Relaxed structures: I-42d AgGaSe2(110) on Pnma GeS(100)

2 cells of AgGaSe2(110) on 6 of GeS(100), with [1-10] along [001]; the film is strained by +4.2% and −1.4% in the plane and −0.9% along its normal. The learned potential PET-MAD placed the film on the substrate, for up to three pairs of terminations. DFT then relaxed up to 6 Å on each side of the interface, with the rest of the substrate held and the rest of the film rigid, and the same atoms of each slab alone.

The strained slab of I-42d AgGaSe2(110) alone (22 Ag, 22 Ga and 44 Se atoms), relaxed in r2SCAN+rVV10:
88
Lattice="0 8.8186 0 -10.8062 0 0 0 0 35.84" pbc="T T F"
Se -7.997 1.797 6.916
Se -2.594 6.207 6.916
Se -2.667 2.215 7.557
Se -8.07 6.624 7.557
Ag -8.924 3.938 7.998
Ga -3.561 4.407 7.978
Ag -3.521 8.348 7.998
Ga -8.964 8.816 7.978
Ag -7.005 2.028 9.325
Ag -1.602 6.437 9.325
Se -5.47 4.362 9.406
Se -0.067 8.771 9.406
Ga -1.307 2.059 9.52
Ga -6.71 6.469 9.52
Se -0.072 4.162 9.696
Se -5.475 8.571 9.696
Se -2.705 1.918 11.51
Se -8.108 6.327 11.51
Ga -9.447 4.301 11.639
Ag -3.992 4.269 11.625
Ag -9.396 8.679 11.624
Ga -4.044 8.71 11.639
Se -8.128 2.245 11.736
Se -2.724 6.654 11.736
Se -5.428 0.033 13.606
Se -0.025 4.442 13.606
Ga -6.742 2.085 13.729
Ag -1.303 2.081 13.726
Ag -6.706 6.491 13.726
Ga -1.338 6.494 13.729
Se -5.426 4.135 13.854
Se -0.023 8.544 13.854
Se -8.13 1.934 15.7
Se -2.727 6.343 15.7
Ag -9.408 4.294 15.825
Ga -4.04 4.289 15.826
Ga -9.443 8.699 15.826
Ag -4.005 8.704 15.825
Se -2.723 2.239 15.947
Se -8.126 6.648 15.947
Se -0.025 0.033 17.799
Se -5.428 4.442 17.799
Ag -6.706 2.081 17.919
Ga -1.338 2.085 17.921
Ga -6.742 6.494 17.921
Ag -1.303 6.491 17.919
Se -0.023 4.135 18.046
Se -5.426 8.544 18.046
Se -2.727 1.934 19.893
Se -8.13 6.343 19.893
Ga -9.443 4.289 20.019
Ag -4.005 4.294 20.018
Ag -9.408 8.704 20.018
Ga -4.04 8.699 20.019
Se -8.126 2.239 20.139
Se -2.723 6.648 20.139
Se -5.428 0.033 21.991
Se -0.025 4.442 21.991
Ga -6.742 2.085 22.114
Ag -1.303 2.081 22.111
Ag -6.706 6.491 22.111
Ga -1.338 6.494 22.114
Se -5.426 4.135 22.239
Se -0.023 8.544 22.239
Se -8.145 1.94 24.097
Se -2.741 6.349 24.097
Ag -9.405 4.327 24.219
Ga -4.049 4.282 24.21
Ga -9.452 8.692 24.21
Ag -4.001 8.736 24.219
Se -2.697 2.261 24.325
Se -8.101 6.67 24.325
Se -0.069 0.016 26.151
Se -5.472 4.426 26.151
Ga -1.3 2.126 26.317
Ga -6.703 6.535 26.317
Se -0.065 4.234 26.444
Se -5.468 8.644 26.444
Ag -7.017 2.166 26.488
Ag -1.613 6.575 26.488
Ag -8.924 0.248 27.858
Ga -8.965 4.188 27.876
Ag -3.521 4.658 27.858
Ga -3.562 8.597 27.876
Se -2.661 1.963 28.274
Se -8.064 6.373 28.274
Se -7.975 2.395 28.929
Se -2.572 6.805 28.929
